Relaxed crystal structures

Ba2VO4 (P21/c), relaxed in r2SCANh:
{"group": "P2_1/c", "cell": {"a": 6.11, "b": 7.674, "c": 11.635, "beta": 117.87}, "sites": [["Ba", "4e", 0.0269, 0.0039, 0.3029], ["Ba", "4e", 0.3158, 0.6566, 0.5752], ["V", "4e", 0.3397, 0.2195, 0.5814], ["O", "4e", 0.1426, 0.1786, 0.1356], ["O", "4e", 0.2454, 0.1746, 0.927], ["O", "4e", 0.2911, 0.5071, 0.0823], ["O", "4e", 0.3369, 0.7395, 0.3318]]}

CrVO4 (Cmmm), relaxed in r2SCAN+U:
{"group": "Cmmm", "cell": {"a": 6.29, "b": 6.399, "c": 2.881}, "sites": [["Cr", "2a", 0, 0, 0], ["V", "2c", 0.5, 0, 0.5], ["O", "4h", 0.2034, 0, 0.5], ["O", "4i", 0, 0.3066, 0]]}
